Relaxed point defects in YF3 (P-3c1)

Each is one defect in a periodic cell, named by the atoms that it adds and removes. Nearby atoms may have rearranged, and its site needn't be the most stable one. Unless it was free, the lattice is the bulk crystal's, which may come from another functional.

Mg in place of one Y atom (F54MgY17, atomic moments summing to 0.9 μB), loosely relaxed in r2SCAN:
72
Lattice="6.7654 0 -6.9504 -3.3827 5.859 -6.9504 3.3827 5.859 6.9504" pbc="T T T"
F 3.278 5.847 -12.02
Y 4.568 3.837 -8.71
Y 1.176 5.88 -8.699
F 3.44 5.868 -8.65
Y 4.537 7.892 -8.712
F 5.892 2.218 -7.565
F 1.957 3.96 -7.574
F 2.528 8.087 -7.564
F 5.741 5.458 -7.512
F 5.29 9.881 -7.548
F -1.194 5.836 -6.819
F 1.465 6.098 -6.469
F 4.207 3.779 -6.41
F 4.762 7.604 -6.381
F 6.816 3.86 -5.761
F -0.012 4.006 -5.767
F 3.365 9.765 -5.76
Y 2.207 3.905 -5.277
Y 5.626 1.994 -5.244
Y 5.755 5.815 -5.227
Y 2.232 7.859 -5.237
Y 5.582 9.742 -5.226
F 3.462 5.87 -4.958
F -0.039 7.656 -4.967
F 3.378 1.96 -4.818
Mg -0.826 5.702 -4.806
F 6.743 7.828 -4.776
F 7.593 2.244 -4.059
F 0.815 2.282 -4.097
F 4.972 3.999 -4.029
F -1.822 4.068 -4.043
F 7.814 5.399 -4.015
F 1.074 5.455 -4.013
F 1.505 9.884 -4.029
F 4.314 11.273 -4
F 4.114 8.226 -3.946
F 5.315 1.745 -2.971
F 2.61 3.642 -2.969
F 5.651 6.286 -2.964
F -0.781 9.455 -2.97
F 5.967 9.615 -2.957
F 2.223 0.39 -2.877
F -1.061 6.274 -2.927
F 1.798 7.669 -2.943
F 0.008 3.938 -2.243
F 6.77 3.921 -2.206
Y 1.144 2.071 -1.856
F 3.268 9.922 -1.933
Y 4.545 3.839 -1.752
Y 7.802 5.876 -1.751
Y 1.052 5.865 -1.707
F 3.368 5.855 -1.749
Y 4.541 7.898 -1.739
Y 1.08 9.64 -1.742
F 3.389 1.901 -1.267
F 6.771 7.818 -1.311
F -0.041 7.784 -1.215
F 1.908 3.998 -0.575
F 5.684 5.495 -0.586
F 2.525 7.997 -0.59
F 1.309 1.711 0.408
F 4.199 3.717 0.538
F 7.864 6.21 0.526
F 4.812 7.628 0.52
F 0.8 9.517 0.5
F 1.119 6.226 0.571
Y 2.248 3.804 1.732
Y 5.699 5.848 1.728
Y 2.214 7.963 1.695
F 3.373 5.862 1.822
F 1.94 7.617 3.972
F 3.403 5.828 5.267

Mg in place of one Y atom (F54MgY17, charge +2, atomic moments summing to 0.9 μB), loosely relaxed in r2SCAN:
72
Lattice="6.7654 0 -6.9504 -3.3827 5.859 -6.9504 3.3827 5.859 6.9504" pbc="T T T"
F 3.353 5.799 -11.928
F 4.437 7.877 -10.86
Y 4.585 3.781 -8.662
Y 1.098 5.827 -8.669
F 3.537 5.834 -8.595
Y 4.413 7.924 -8.534
F -0.891 5.447 -7.556
F 1.877 3.919 -7.541
F 5.888 5.483 -7.513
F 2.378 8.228 -7.482
F 5.209 9.746 -7.457
F 5.912 2.25 -7.426
F 4.211 3.907 -6.398
F 1.505 6.061 -6.386
F 4.567 7.426 -6.36
F -0.041 4.036 -5.652
Mg -1.556 5.434 -5.677
F 3.389 9.741 -5.675
F 6.84 3.782 -5.515
F 0.143 8.09 -5.4
Y 2.2 3.881 -5.279
Y 5.605 1.911 -5.168
Y 5.657 5.73 -5.171
Y 2.37 7.795 -5.199
Y 5.571 9.723 -5.148
F 6.766 7.779 -4.989
F 3.363 1.963 -4.851
F 3.374 5.801 -4.786
F 1.495 9.748 -4.059
F 0.922 2.425 -3.978
F 4.849 3.863 -4.01
F -1.865 4.033 -4.025
F 7.705 5.56 -3.983
F 4.304 8.127 -3.999
F 4.358 11.361 -3.998
F 0.35 5.76 -3.838
F -1.025 6.67 -3.842
F 2.436 4.244 -2.979
F 5.523 1.659 -2.912
F 5.468 6.136 -2.936
F 2.005 7.481 -2.948
F 6.009 9.606 -2.92
F 6.776 3.879 -2.303
F 3.386 9.742 -2.264
F 0.002 3.91 -2.182
Y 4.557 3.977 -1.77
Y 1.186 9.66 -1.795
Y 1.096 1.944 -1.71
Y 7.877 5.793 -1.721
Y 4.529 7.877 -1.723
F 3.376 2.013 -1.554
Y 1.208 5.771 -1.585
F -0.077 7.707 -1.469
F 3.434 5.916 -1.364
F 6.781 7.766 -1.315
F 5.895 5.489 -0.606
F 1.872 3.812 -0.506
F 2.436 8.139 -0.537
F 4.174 4.293 0.508
F 0.784 9.745 0.505
F 1.335 1.427 0.56
F 1.414 6.062 0.624
F 7.976 6.161 0.566
F 4.701 7.575 0.58
Y 5.689 5.807 1.714
Y 2.291 4.092 1.761
Y 2.302 7.933 1.791
F 3.419 5.993 2.23
F 2.569 3.818 4.007
F 5.492 6.175 3.972
F 2.036 7.614 4.073
F 3.393 5.793 5.485

Cd in place of one Y atom (CdF54Y17, charge +1), loosely relaxed in r2SCAN:
72
Lattice="6.7654 0 -6.9504 -3.3827 5.859 -6.9504 3.3827 5.859 6.9504" pbc="T T T"
F 3.293 5.813 -12.017
F 4.296 7.938 -11.12
Y 4.477 3.967 -8.704
Y 1.137 5.869 -8.738
Y 4.509 7.942 -8.676
F 3.392 5.939 -8.528
F 1.994 3.985 -7.561
F 2.519 8.238 -7.487
F 5.221 9.91 -7.527
F 5.71 5.425 -7.373
F -0.994 5.474 -7.345
F 6.586 1.978 -7.146
F 4.299 3.509 -6.473
F 1.404 6.149 -6.508
F 4.783 7.655 -6.355
F -0.024 3.986 -5.804
F 3.369 9.788 -5.682
F 6.8 3.912 -5.525
Y 2.194 3.938 -5.286
Y 5.742 5.845 -5.175
F -0.07 7.852 -5.195
Y 2.214 7.852 -5.236
Y 5.57 9.716 -5.225
Y 5.55 2.011 -5.089
F 3.453 5.856 -5.098
Cd -1.107 5.856 -4.889
F 3.297 1.991 -4.702
F 6.75 7.819 -4.715
F 0.799 2.427 -4.157
F 1.433 9.864 -4.058
F 4.368 11.414 -4.071
F -1.91 3.93 -3.98
F 4.813 4.008 -4.031
F 1.077 5.509 -4.005
F 7.872 5.589 -3.963
F 4.125 8.169 -3.942
F -0.834 9.365 -2.973
F 5.883 9.753 -2.953
F 2.241 0.372 -2.947
F 5.405 1.789 -2.876
F 2.533 3.771 -2.9
F 5.55 6.223 -2.947
F 1.771 7.652 -2.939
F -1.125 6.205 -2.718
F 6.775 3.932 -2.331
F -0.069 3.94 -2.125
Y 1.177 2.105 -2.036
F 3.307 9.854 -2.049
Y 1.074 9.586 -1.778
Y 4.563 3.899 -1.741
Y 1.032 5.829 -1.68
Y 7.822 5.872 -1.741
Y 4.535 7.885 -1.72
F 3.339 5.867 -1.619
F 6.787 7.859 -1.463
F 3.389 1.932 -1.322
F -0.044 7.762 -1.162
F 5.799 5.515 -0.619
F 2.521 8.039 -0.561
F 1.813 3.831 -0.482
F 1.298 0.79 -0.095
F 4.177 4.032 0.504
F 7.884 6.374 0.49
F 4.869 7.629 0.493
F 0.759 9.543 0.516
F 1.208 6.15 0.595
Y 5.7 5.851 1.685
Y 2.191 7.979 1.707
Y 2.267 4.01 1.758
F 3.411 6.007 1.954
F 2.137 7.693 4.231
F 3.364 5.702 5.076

Cd in place of one Y atom (CdF54Y17, atomic moments summing to 0.9 μB), loosely relaxed in r2SCAN:
72
Lattice="6.7654 0 -6.9504 -3.3827 5.859 -6.9504 3.3827 5.859 6.9504" pbc="T T T"
F 3.273 5.837 -12.028
F 4.801 3.963 -10.929
Y 4.576 3.856 -8.669
Y 1.136 5.856 -8.707
Y 4.517 7.904 -8.693
F 3.427 5.861 -8.533
F 6.022 2.253 -7.478
F 1.867 3.966 -7.524
F -0.991 5.507 -7.464
F 2.531 8.182 -7.509
F 5.214 9.881 -7.503
F 5.784 5.401 -7.443
F 1.395 6.157 -6.481
F 4.179 3.711 -6.408
F 4.789 7.598 -6.389
F -0.024 3.976 -5.69
F 3.36 9.754 -5.674
F 6.81 3.88 -5.624
Y 5.583 2.017 -5.203
Y 2.177 3.931 -5.242
Y 5.74 5.819 -5.201
Y 2.226 7.826 -5.21
Y 5.577 9.713 -5.198
Cd -1.116 5.834 -4.976
F 3.465 5.86 -5.023
F -0.01 7.842 -5.031
F 3.357 1.979 -4.752
F 6.746 7.799 -4.755
F 7.682 2.14 -4.177
F 0.842 2.318 -4.109
F 4.897 3.989 -4.023
F 7.829 5.498 -3.986
F 1.139 5.568 -4.005
F 4.163 8.144 -3.969
F 1.431 9.885 -4.045
F 4.352 11.338 -4.028
F 2.206 0.392 -2.965
F 5.428 1.73 -2.935
F 2.566 3.735 -2.919
F 5.602 6.239 -2.94
F 1.832 7.691 -2.902
F -0.822 9.458 -2.931
F 5.908 9.653 -2.905
F -1.082 6.257 -2.797
F -0.011 3.948 -2.295
F 6.782 3.907 -2.301
F 3.308 9.846 -2.129
Y 1.131 2.056 -1.904
Y 4.568 3.866 -1.752
Y 1.042 5.843 -1.716
Y 7.818 5.854 -1.73
Y 4.532 7.905 -1.724
Y 1.109 9.651 -1.738
F 3.352 5.865 -1.626
F 6.79 7.829 -1.355
F 3.417 1.937 -1.346
F -0.023 7.788 -1.186
F 5.782 5.474 -0.606
F 1.784 3.856 -0.514
F 2.544 8.096 -0.545
F 1.46 1.239 0.224
F 4.159 3.937 0.489
F 7.859 6.283 0.528
F 4.847 7.59 0.507
F 0.77 9.569 0.533
F 1.207 6.18 0.573
Y 5.704 5.841 1.712
Y 2.209 7.97 1.724
Y 2.274 3.949 1.759
F 3.386 5.952 1.929
F 2.033 7.627 4.045
F 3.378 5.801 5.257

Cd in place of one Y atom (CdF144Y47, charge -1), relaxed in r2SCAN:
192
Lattice="-6.7654 -11.718 0 -13.5308 0 0 0 0 -13.9008" pbc="T T T"
F -15.665 -11.376 -13.39
F -9.092 -11.311 -13.356
F -18.876 -9.863 -13.357
F -12.01 -9.914 -13.351
F -9.341 -8.041 -13.354
F -5.692 -5.452 -13.354
F -15.412 -4.07 -13.354
F -8.658 -4.075 -13.357
F -12.733 -2.223 -13.37
F -5.95 -2.193 -13.355
F -16.086 -8.028 -13.347
F -12.443 -5.459 -13.347
F -13.532 -7.829 -12.618
F -6.772 -7.794 -12.642
F -10.124 -1.951 -12.598
F -3.363 -1.964 -12.639
Y -7.902 -9.697 -12.173
Y -18.079 -7.931 -12.162
Y -11.318 -7.886 -12.158
Y -14.576 -5.877 -12.162
F -10.153 -5.858 -12.152
F -3.388 -5.861 -12.165
Y -7.811 -5.846 -12.158
Y -11.313 -3.79 -12.157
Y -4.552 -3.835 -12.16
Y -7.947 -1.98 -12.168
Cd -11.256 -0.002 -12.161
Y -4.398 -0.002 -12.159
F -0.079 -0.001 -12.151
Y -14.711 -9.741 -12.148
Y -14.668 -2.024 -12.147
F -6.686 -0.002 -12.15
F -16.89 -9.77 -11.721
F -10.128 -9.758 -11.684
F -13.537 -3.928 -11.682
F -6.767 -3.894 -11.701
F -12.714 -9.524 -10.966
F -5.968 -9.494 -10.951
F -8.647 -7.653 -10.969
F -15.423 -7.648 -10.964
F -12.457 -6.269 -10.968
F -5.679 -6.263 -10.975
F -9.321 -3.692 -10.973
F -2.575 -3.677 -10.968
F -12.108 -1.861 -10.966
F -5.242 -1.811 -10.97
F -2.331 -0.411 -10.965
F -8.904 -0.351 -10.924
F -11.225 -11.324 -9.866
F -8.263 -9.926 -9.874
F -17.716 -8.057 -9.865
F -10.953 -8.053 -9.867
F -14.607 -5.47 -9.864
F -7.825 -5.469 -9.866
F -11.619 -4.083 -9.872
F -4.878 -4.068 -9.869
F -14.373 -2.193 -9.851
F -7.549 -2.24 -9.872
F -17.965 -11.345 -9.83
F -15.006 -9.874 -9.84
F -10.134 -1.96 -9.177
F -13.521 -7.806 -9.143
F -6.758 -7.817 -9.144
F -3.386 -1.959 -9.143
Y -15.879 -11.71 -8.708
Y -19.108 -9.711 -8.702
Y -12.364 -9.695 -8.689
Y -15.736 -7.884 -8.685
Y -8.969 -7.893 -8.691
F -16.908 -5.86 -8.681
Y -12.475 -5.857 -8.691
F -10.133 -5.867 -8.682
Y -5.713 -5.869 -8.69
Y -15.734 -3.833 -8.686
Y -8.965 -3.834 -8.696
Y -12.345 -2.014 -8.714
Y -5.597 -2.032 -8.691
F -13.529 -0.006 -8.683
F -6.763 -0.003 -8.689
Y -2.337 -0.005 -8.688
F -16.904 -9.759 -8.192
F -10.147 -9.768 -8.209
F -13.516 -3.9 -8.221
F -6.753 -3.919 -8.195
F -14.326 -9.522 -7.475
F -7.568 -9.534 -7.497
F -11.634 -7.656 -7.489
F -4.864 -7.658 -7.489
F -7.838 -6.258 -7.491
F -14.602 -6.249 -7.488
F -10.944 -3.665 -7.497
F -4.186 -3.674 -7.489
F -8.256 -1.8 -7.502
F -1.496 -1.797 -7.482
F -11.22 -0.409 -7.479
F -4.459 -0.396 -7.492
F -15.822 -11.329 -6.397
F -9.064 -11.325 -6.4
F -18.8 -9.926 -6.4
F -12.029 -9.923 -6.398
F -9.33 -8.053 -6.403
F -16.093 -8.041 -6.392
F -12.442 -5.463 -6.405
F -5.673 -5.475 -6.396
F -15.412 -4.065 -6.399
F -8.648 -4.065 -6.405
F -12.716 -2.198 -6.403
F -5.95 -2.189 -6.403
F -13.522 -7.813 -5.676
F -6.759 -7.813 -5.686
F -10.139 -1.958 -5.679
F -3.376 -1.956 -5.683
Y -14.694 -9.697 -5.203
Y -7.924 -9.694 -5.213
Y -18.079 -7.889 -5.207
Y -11.31 -7.886 -5.21
F -16.906 -5.858 -5.194
Y -14.567 -5.863 -5.206
F -10.14 -5.862 -5.21
Y -7.802 -5.86 -5.214
Y -11.311 -3.833 -5.212
Y -4.543 -3.835 -5.21
Y -14.689 -2.027 -5.208
Y -7.929 -2.025 -5.215
F -13.525 -0.001 -5.202
Y -11.181 -0.002 -5.21
F -6.754 -0.002 -5.202
Y -4.417 -0.003 -5.21
F -16.905 -9.764 -4.742
F -10.142 -9.766 -4.742
F -13.523 -3.908 -4.739
F -6.756 -3.91 -4.748
F -12.715 -9.528 -4.017
F -5.952 -9.519 -4.019
F -15.411 -7.66 -4.016
F -8.644 -7.659 -4.023
F -5.68 -6.261 -4.016
F -12.442 -6.249 -4.025
F -9.326 -3.677 -4.029
F -2.563 -3.663 -4.02
F -12.032 -1.798 -4.022
F -5.259 -1.802 -4.023
F -9.059 -0.394 -4.023
F -2.303 -0.398 -4.022
F -17.983 -11.308 -2.936
F -11.225 -11.324 -2.923
F -15.025 -9.921 -2.911
F -8.264 -9.924 -2.934
F -17.709 -8.063 -2.917
F -10.95 -8.05 -2.925
F -14.6 -5.462 -2.924
F -7.837 -5.471 -2.926
F -11.63 -4.063 -2.926
F -4.87 -4.065 -2.926
F -14.333 -2.188 -2.918
F -7.558 -2.202 -2.941
F -13.518 -7.804 -2.218
F -6.751 -7.82 -2.194
F -10.138 -1.962 -2.223
F -3.381 -1.953 -2.204
Y -9.102 -11.715 -1.729
F -6.763 -11.715 -1.735
Y -19.11 -9.706 -1.704
Y -12.362 -9.69 -1.724
Y -15.731 -7.89 -1.72
Y -8.969 -7.887 -1.731
F -16.898 -5.857 -1.744
Y -12.479 -5.853 -1.726
F -10.142 -5.862 -1.733
Y -5.71 -5.862 -1.725
Y -15.733 -3.829 -1.728
Y -8.97 -3.837 -1.731
Y -12.342 -2.011 -1.716
Y -5.598 -2.026 -1.727
Y -9.114 -0.011 -1.705
F -6.763 -0.001 -1.725
F -10.151 -9.762 -1.271
F -13.523 -3.904 -1.271
F -6.756 -3.914 -1.269
F -16.9 -9.764 -1.228
F -7.607 -9.528 -0.565
F -7.842 -6.25 -0.551
F -8.244 -1.847 -0.573
F -11.198 -0.378 -0.587
F -14.316 -9.486 -0.541
F -11.644 -7.654 -0.544
F -4.853 -7.636 -0.543
F -14.592 -6.253 -0.549
F -10.95 -3.664 -0.549
F -4.187 -3.672 -0.548
F -1.495 -1.793 -0.541
F -4.46 -0.397 -0.548

Ba in place of one Y atom (BaF54Y17, charge +1), loosely relaxed in r2SCAN:
72
Lattice="6.7654 0 -6.9504 -3.3827 5.859 -6.9504 3.3827 5.859 6.9504" pbc="T T T"
F 3.123 5.784 -12.085
F 4.094 7.789 -10.884
Y 4.446 4.011 -8.671
Y 1.057 5.87 -8.722
F 3.325 6.001 -8.607
Y 4.512 7.942 -8.618
F 2.138 4.022 -7.572
F -1.088 5.382 -7.637
F 2.458 8.242 -7.464
F 5.231 9.904 -7.507
F 5.64 5.444 -7.28
F 6.698 1.962 -7.036
F 4.416 3.412 -6.482
F 1.345 6.119 -6.455
F 4.69 7.671 -6.302
F 0.081 3.85 -5.991
F 3.36 9.791 -5.71
F 6.902 3.841 -5.452
Y 2.232 3.914 -5.305
F 0.1 8.146 -5.313
F 3.489 5.808 -5.156
Y 2.328 7.816 -5.243
Y 5.548 9.673 -5.213
Y 5.781 5.796 -5.139
Y 5.508 1.981 -5.016
Ba -1.06 5.922 -5.015
F 3.27 1.999 -4.755
F 6.748 7.798 -4.773
F 0.76 2.541 -4.149
F 4.313 11.391 -4.052
F 4.846 4.02 -4.038
F 1.46 9.947 -4.046
F -1.894 3.79 -3.903
F 1.227 5.401 -3.914
F 7.889 5.628 -3.932
F 4.108 8.15 -3.911
F 2.241 0.48 -2.998
F 5.572 6.245 -2.974
F 1.646 7.655 -3.015
F -0.846 9.21 -3.041
F 5.878 9.745 -2.978
F 2.639 3.658 -2.918
F 5.137 1.84 -2.831
F -1.075 6.201 -2.563
F 6.77 3.925 -2.302
Y 1.195 2.18 -2.064
F 3.338 9.775 -2.059
F -0.064 3.988 -2.011
F 3.346 5.874 -1.753
Y 1.055 9.543 -1.82
Y 4.55 3.898 -1.721
Y 7.836 5.883 -1.724
Y 4.579 7.858 -1.709
Y 1.059 5.878 -1.635
F 6.8 7.875 -1.512
F 3.319 1.906 -1.15
F -0.053 7.775 -1.038
F 5.816 5.586 -0.679
F 2.466 7.922 -0.629
F 1.871 3.903 -0.498
F 1.122 0.688 -0.291
F 4.181 4.347 0.469
F 7.85 6.416 0.477
F 4.852 7.623 0.485
F 0.811 9.577 0.546
F 1.242 6.103 0.644
Y 5.703 5.854 1.66
Y 2.206 8.002 1.669
Y 2.361 4.18 1.755
F 3.43 6.128 2.06
F 2.241 7.692 4.422
F 3.294 5.548 4.915

Ba in place of one Y atom (BaF144Y47, charge -1), relaxed in r2SCAN:
192
Lattice="-6.7654 -11.718 0 -13.5308 0 0 0 0 -13.9008" pbc="T T T"
F -15.63 -11.376 -13.405
F -9.2 -11.245 -13.378
F -18.955 -9.708 -13.448
F -9.361 -8.081 -13.365
F -16.055 -7.919 -13.36
F -12.436 -5.486 -13.36
F -15.435 -4.065 -13.357
F -8.612 -4.107 -13.374
F -5.95 -2.209 -13.37
F -12.012 -9.901 -13.345
F -5.71 -5.448 -13.335
F -12.707 -2.192 -13.336
F -3.385 -1.97 -12.691
F -13.525 -7.831 -12.644
F -6.795 -7.76 -12.635
F -10.04 -2.144 -12.581
Y -14.669 -9.73 -12.15
Y -7.952 -9.646 -12.195
Y -11.326 -7.897 -12.162
Y -4.563 -7.847 -12.192
Y -14.591 -5.901 -12.186
F -10.158 -5.896 -12.177
Y -4.556 -3.825 -12.163
Y -7.897 -1.991 -12.163
Ba -11.286 -0.002 -12.158
F -6.671 0 -12.159
Y -4.394 -0.003 -12.165
F -0.316 0.001 -12.172
Y -7.824 -5.821 -12.131
F -3.394 -5.832 -12.146
Y -11.324 -3.881 -12.126
Y -14.715 -2.073 -12.13
F -16.81 -9.581 -11.716
F -13.558 -3.962 -11.698
F -6.756 -3.891 -11.677
F -10.153 -9.752 -11.638
F -12.717 -9.507 -10.956
F -5.945 -9.523 -10.986
F -8.664 -7.657 -10.971
F -12.476 -6.271 -10.99
F -5.677 -6.243 -10.967
F -9.287 -3.821 -10.957
F -2.596 -3.646 -10.967
F -5.248 -1.824 -10.983
F -2.432 -0.473 -10.954
F -15.375 -7.615 -10.943
F -12.192 -2.011 -10.868
F -8.855 -0.344 -10.91
F -11.281 -11.342 -9.864
F -8.241 -9.967 -9.905
F -17.721 -8.039 -9.86
F -10.965 -8.006 -9.862
F -14.615 -5.447 -9.875
F -4.881 -4.067 -9.86
F -7.55 -2.255 -9.87
F -15.01 -9.876 -9.826
F -7.811 -5.501 -9.829
F -11.569 -4.168 -9.849
F -14.42 -2.174 -9.817
F -17.929 -11.298 -9.649
F -6.765 -7.809 -9.177
F -10.143 -1.955 -9.235
F -13.52 -7.824 -9.142
F -3.396 -1.972 -9.111
Y -15.873 -11.704 -8.666
Y -12.364 -9.71 -8.676
Y -5.582 -9.657 -8.683
Y -15.734 -7.877 -8.69
Y -8.97 -7.887 -8.691
F -16.907 -5.862 -8.659
Y -12.474 -5.891 -8.695
Y -5.719 -5.859 -8.679
Y -15.731 -3.842 -8.677
Y -8.978 -3.833 -8.694
Y -5.594 -2.034 -8.688
F -13.508 -0.001 -8.653
Y -2.326 -0.024 -8.701
F -10.12 -5.874 -8.62
Y -12.351 -2.032 -8.648
F -6.776 -0.019 -8.65
F -10.14 -9.776 -8.25
F -13.506 -3.912 -8.22
F -6.761 -3.917 -8.178
F -16.888 -9.722 -8.124
F -14.33 -9.524 -7.461
F -7.587 -9.506 -7.524
F -11.638 -7.682 -7.489
F -4.892 -7.672 -7.488
F -7.816 -6.278 -7.474
F -14.572 -6.233 -7.509
F -4.201 -3.687 -7.485
F -10.94 -3.61 -7.488
F -8.3 -1.832 -7.504
F -1.473 -1.798 -7.464
F -4.458 -0.382 -7.495
F -11.167 -0.491 -7.424
F -15.78 -11.362 -6.388
F -9.057 -11.315 -6.41
F -18.849 -9.969 -6.423
F -12.026 -9.928 -6.392
F -9.339 -8.063 -6.406
F -16.082 -7.95 -6.398
F -12.409 -5.467 -6.42
F -5.652 -5.493 -6.38
F -15.425 -4.075 -6.398
F -8.669 -4.086 -6.4
F -12.719 -2.203 -6.363
F -5.962 -2.167 -6.411
F -13.519 -7.817 -5.691
F -6.76 -7.804 -5.694
F -3.372 -1.954 -5.715
F -10.14 -1.976 -5.612
Y -14.687 -9.698 -5.201
Y -7.918 -9.688 -5.235
Y -11.312 -7.892 -5.214
Y -4.551 -7.859 -5.216
Y -14.572 -5.878 -5.219
F -10.141 -5.883 -5.192
Y -7.806 -5.856 -5.205
F -3.376 -5.838 -5.154
Y -11.307 -3.856 -5.204
Y -4.538 -3.825 -5.213
Y -14.694 -2.033 -5.191
Y -7.931 -2.019 -5.218
Y -11.192 -0.006 -5.212
F -6.738 0 -5.171
Y -4.406 -0.008 -5.214
F -0.009 -0.004 -5.172
F -16.903 -9.743 -4.832
F -13.525 -3.921 -4.751
F -6.754 -3.906 -4.761
F -10.139 -9.769 -4.739
F -5.952 -9.487 -4.055
F -12.721 -9.512 -4.012
F -15.402 -7.66 -4.021
F -8.631 -7.667 -4.027
F -5.682 -6.269 -4
F -12.455 -6.246 -4.043
F -9.309 -3.727 -4.023
F -2.574 -3.627 -4.02
F -12.051 -1.78 -3.995
F -5.231 -1.815 -4.035
F -9.046 -0.375 -4.032
F -2.325 -0.425 -4.015
F -17.945 -11.224 -3.008
F -8.24 -9.94 -2.971
F -7.549 -2.183 -2.96
F -11.246 -11.338 -2.935
F -15.055 -9.907 -2.918
F -17.696 -8.101 -2.937
F -10.955 -8.012 -2.943
F -7.83 -5.488 -2.911
F -14.594 -5.439 -2.949
F -11.648 -4.07 -2.93
F -4.874 -4.054 -2.937
F -14.341 -2.217 -2.904
F -10.123 -1.998 -2.276
F -13.531 -7.807 -2.226
F -6.74 -7.811 -2.182
F -3.372 -1.946 -2.166
Y -19.117 -9.695 -1.772
F -16.885 -5.846 -1.796
F -13.506 -0.008 -1.778
Y -9.106 -0.019 -1.752
F -13.544 -11.707 -1.746
Y -9.088 -11.697 -1.726
Y -12.366 -9.691 -1.73
Y -15.748 -7.887 -1.723
Y -8.967 -7.874 -1.746
Y -12.485 -5.87 -1.74
F -10.146 -5.858 -1.73
Y -5.708 -5.832 -1.722
Y -15.735 -3.836 -1.733
Y -8.972 -3.845 -1.724
Y -12.348 -2.065 -1.733
Y -5.594 -2.01 -1.746
F -10.163 -9.748 -1.335
F -6.757 -3.896 -1.283
F -16.908 -9.766 -1.195
F -13.528 -3.917 -1.243
F -11.171 -0.409 -0.772
F -7.658 -9.559 -0.614
F -11.65 -7.666 -0.56
F -4.796 -7.553 -0.568
F -14.581 -6.224 -0.583
F -4.203 -3.714 -0.561
F -8.253 -1.847 -0.584
F -4.51 -0.377 -0.561
F -14.322 -9.474 -0.544
F -7.849 -6.268 -0.541
F -10.955 -3.672 -0.549
F -1.469 -1.756 -0.519

Cr in place of one Y atom (CrF54Y17, charge +3), loosely relaxed in r2SCAN:
72
Lattice="6.7654 0 -6.9504 -3.3827 5.859 -6.9504 3.3827 5.859 6.9504" pbc="T T T"
F 3.168 5.819 -12.119
F 3.562 5.961 -9.124
Y 1.253 5.88 -8.843
Y 4.487 7.97 -8.667
Y 4.478 3.877 -8.596
F 5.84 1.982 -7.618
F 5.472 9.929 -7.611
F 2.314 4.397 -7.483
F 5.546 5.617 -7.546
F 2.461 7.657 -7.52
F 4.368 3.608 -6.364
F 4.732 7.731 -6.344
F 0.909 6.048 -6.151
F -1.509 5.836 -6.118
F 3.354 9.783 -5.937
F 0.1 4.036 -5.698
F 6.716 3.983 -5.703
Y 5.696 1.989 -5.272
Y 5.558 9.719 -5.294
Y 2.471 3.755 -5.227
F 3.338 5.884 -5.219
Y 5.67 5.89 -5.19
Y 2.36 7.95 -5.246
Cr -0.425 5.644 -4.873
F -0.184 7.433 -4.862
F 6.778 7.87 -4.868
F 3.44 1.857 -4.766
F -1.503 4.344 -4.205
F 0.756 2.14 -4.044
F 7.526 2.31 -3.967
F 4.772 4.133 -3.989
F 1.701 9.877 -4.009
F 4.316 11.16 -4.012
F 1.099 5.266 -3.944
F 7.959 5.475 -3.944
F 4.149 8.205 -3.927
F -0.901 6.193 -3.212
F -0.702 9.374 -3.086
F 5.212 1.879 -2.977
F 5.818 6.331 -2.959
F 1.686 7.614 -3.049
F 8.552 7.882 -3.021
F 6.082 9.596 -3.019
F 2.535 3.462 -2.942
F 2.327 0.297 -2.788
F 3.344 5.82 -2.235
F 0.022 3.97 -2.011
F 6.675 3.987 -1.916
Y 1.152 2 -1.807
Y 1.089 9.619 -1.831
Y 4.41 3.803 -1.691
Y 7.878 5.989 -1.733
Y 4.544 7.715 -1.726
F 3.366 9.809 -1.666
Y 1.157 5.912 -1.568
F -0.072 7.755 -1.266
F 3.34 1.773 -1.15
F 6.701 7.854 -1.203
F 2.233 4.21 -0.58
F 2.524 7.634 -0.619
F 5.206 5.648 -0.511
F 1.262 2.091 0.475
F 7.711 6.157 0.504
F 1.022 9.463 0.452
F 1.018 6.125 0.644
F 4.811 7.925 0.559
F 4.202 3.424 0.681
Y 2.138 3.855 1.708
F 3.42 5.804 1.679
Y 5.716 5.839 1.729
Y 2.237 7.768 1.684
F 3.45 5.827 5.109

Cr in place of one Y atom (CrF54Y17, charge +1, atomic moments summing to 1.8 μB), loosely relaxed in r2SCAN:
72
Lattice="6.7654 0 -6.9504 -3.3827 5.859 -6.9504 3.3827 5.859 6.9504" pbc="T T T"
F 3.854 5.837 -11.984
F 3.38 5.893 -8.757
Y 1.114 5.935 -8.672
Y 4.493 7.9 -8.714
Y 4.526 3.852 -8.632
F 5.771 2.187 -7.609
F 2.041 3.971 -7.622
F 5.634 5.597 -7.595
F 2.495 8.091 -7.606
F 5.369 9.808 -7.639
F -1.095 5.793 -6.714
F 1.562 6.066 -6.458
F 4.227 3.877 -6.363
F 4.63 7.631 -6.336
F -0.055 3.975 -5.787
F 6.711 4.023 -5.805
F 3.401 9.817 -5.785
Y 5.712 2.062 -5.288
Y 2.211 3.87 -5.294
Y 2.289 7.877 -5.282
Y 5.604 9.76 -5.285
Y 5.673 5.859 -5.199
F -0.23 7.379 -5.054
F 3.421 1.917 -4.999
Cr -0.953 5.595 -4.923
F 6.741 7.818 -4.879
F 3.388 5.859 -4.824
F -1.627 4.046 -4.074
F 0.792 5.347 -4.105
F 0.793 2.219 -4.03
F 7.493 2.382 -3.99
F 4.974 4.036 -3.979
F 7.863 5.401 -4.002
F 4.472 11.247 -3.976
F 4.126 8.253 -3.936
F 1.655 9.918 -3.942
F -1.217 6.229 -3.162
F 1.702 7.581 -3.085
F -0.702 9.387 -3.08
F 5.218 1.786 -3.01
F 2.576 3.661 -3.02
F 8.604 7.665 -3.008
F 6.125 9.499 -3.038
F 5.744 6.353 -2.938
F 2.354 0.45 -2.84
F 0.031 3.96 -2.09
F 6.753 3.985 -2.122
F 3.436 5.906 -1.881
F 3.287 9.904 -1.866
Y 1.164 2.064 -1.744
Y 4.506 3.86 -1.723
Y 1.132 5.889 -1.678
Y 7.845 5.913 -1.738
Y 4.583 7.921 -1.736
Y 1.074 9.602 -1.746
F -0.082 7.73 -1.304
F 3.365 1.952 -1.183
F 6.76 7.787 -1.145
F 2.445 7.893 -0.691
F 2.135 4.147 -0.615
F 5.646 5.543 -0.478
F 1.131 2.083 0.471
F 0.824 9.482 0.495
F 8.269 6.043 0.594
F 1.105 6.185 0.553
F 4.661 7.711 0.565
F 4.221 3.569 0.7
Y 2.145 3.752 1.671
Y 2.243 7.817 1.668
F 3.396 5.796 1.784
Y 5.679 5.839 1.794
F 3.453 5.841 5.218
